Relaxed surfaces of Ni2SiO4 (Fd-3m)

Miller indices refer to the conventional cell with roughly a = 8.0 Å. A slab's termination, or an adsorbate's site, needn't be the most stable one. Unless it was free, the lattice is the bulk crystal's, which may come from another functional.

A (100) slab (24 Ni, 48 O and 12 Si atoms), relaxed in r2SCAN+U with the first 34 atoms held:
84
Lattice="5.6973 0 0 0 5.6973 0 0 0 38.1518" pbc="T T F"
Ni 4.273 1.424 15.047
O 0.072 2.849 14.996
O 2.777 2.849 14.996
Ni 4.273 4.273 15.047
O 0.072 0 15.098
O 2.777 0 15.098
Si 1.424 0 16.054
O 1.424 1.352 17.011
O 1.424 4.345 17.011
O 4.273 1.352 17.113
Ni 0 2.849 17.062
Ni 2.849 2.849 17.062
O 4.273 4.345 17.113
Si 4.273 0 18.069
O 2.921 0 19.025
O 5.625 0 19.025
Ni 1.424 1.424 19.076
O 2.921 2.849 19.127
O 5.625 2.849 19.127
Ni 1.424 4.273 19.076
Si 4.273 2.849 20.083
O 4.273 1.496 21.039
O 4.273 4.201 21.039
Ni 0 0 21.09
Ni 2.849 0 21.09
O 1.424 1.496 21.141
O 1.424 4.201 21.141
Si 1.424 2.849 22.097
Ni 4.273 1.424 23.105
O 0.072 2.849 23.054
O 2.777 2.849 23.054
Ni 4.273 4.273 23.105
O 0.072 0 23.156
O 2.777 0 23.156
O 0.184 5.674 6.971
O 2.665 5.674 6.971
Ni 4.273 0.663 7.132
Si 1.424 0.01 7.956
O 1.424 1.434 8.904
O 1.424 4.309 8.931
O 4.273 1.338 9.044
Ni 2.892 2.89 9.046
Ni 5.654 2.89 9.046
O 4.273 4.32 9.13
Si 4.273 5.676 10.03
O 2.909 0.019 10.973
O 5.637 0.019 10.973
Ni 1.424 1.438 10.996
Ni 1.424 4.282 11.009
O 2.92 2.85 11.079
O 5.626 2.85 11.079
Si 4.273 2.853 12.035
Ni 0.004 0.009 13.034
Ni 2.845 0.009 13.034
O 4.273 1.501 12.985
O 4.273 4.209 12.98
O 1.424 1.502 13.081
O 1.424 4.205 13.083
Si 1.424 2.852 14.039
Si 1.424 0.002 24.112
O 1.424 1.355 25.068
Ni 0.005 2.856 25.119
Ni 2.844 2.856 25.119
O 1.424 4.349 25.069
O 4.273 1.359 25.171
O 4.273 4.348 25.165
Si 4.273 0.003 26.117
Ni 1.424 1.431 27.138
O 2.92 5.695 27.073
O 5.626 5.695 27.073
O 2.91 2.865 27.18
O 5.636 2.865 27.18
Ni 1.424 4.283 27.153
Si 4.273 2.824 28.123
O 4.273 1.466 29.02
Ni 2.894 0.036 29.106
Ni 5.652 0.036 29.106
O 4.273 4.182 29.113
O 1.424 1.455 29.214
O 1.424 4.276 29.247
Si 1.424 2.85 30.193
Ni 4.273 3.499 31.022
O 0.184 2.811 31.178
O 2.664 2.811 31.178
